Relaxed structures: monolayer ZrS3 on HfSiS

The learned potential PET-MAD placed the sheet on the contact. DFT then relaxed the sheet and the contact's outer planes.

The sheet on a slab of the contact (Hf12S24Si12Zr4), relaxed in r2SCAN+rVV10:
52
Lattice="3.6346 0 0 0 10.3096 0 0 0 36.9747" pbc="T T F"
S 1.817 1.718 6.954
S 1.817 5.155 6.954
S 1.817 8.591 6.954
Hf 0 0 7.944
Hf 0 3.437 7.944
Hf 0 6.873 7.944
Si 1.817 0 10.066
Si 0 1.718 10.066
Si 1.817 3.437 10.066
Si 0 5.155 10.066
Si 1.817 6.873 10.066
Si 0 8.591 10.066
Hf 1.817 1.718 12.22
Hf 1.817 5.155 12.22
Hf 1.817 8.591 12.22
S 0 0 13.096
S 0 3.437 13.096
S 0 6.873 13.096
S 1.817 1.718 15.013
S 1.817 5.155 15.013
S 1.817 8.591 15.013
Hf 0 0 15.891
Hf 0 3.437 15.891
Hf 0 6.873 15.891
Si 1.817 0 18.03
Si 1.817 3.435 18.029
Si 1.817 6.875 18.029
Si 0 1.718 18.057
Si 0 5.155 18.054
Si 0 8.592 18.057
Hf 1.817 1.714 20.171
Hf 1.817 5.155 20.161
Hf 1.817 8.595 20.171
S 0 0 21.138
S 0 3.436 21.128
S 0 6.873 21.129
S 1.817 1.593 24.028
S 1.817 8.725 24.028
S 1.817 3.656 24.151
S 1.817 6.661 24.153
Zr 0 2.581 25.667
Zr 0 7.737 25.667
S 0 0.004 26.532
S 0 5.159 26.578
S 1.817 2.578 27.531
S 1.817 7.74 27.532
Zr 1.817 0.004 28.413
Zr 1.817 5.159 28.442
S 0 1.039 29.982
S 0 4.123 30.013
S 0 6.194 30.013
S 0 9.279 29.982
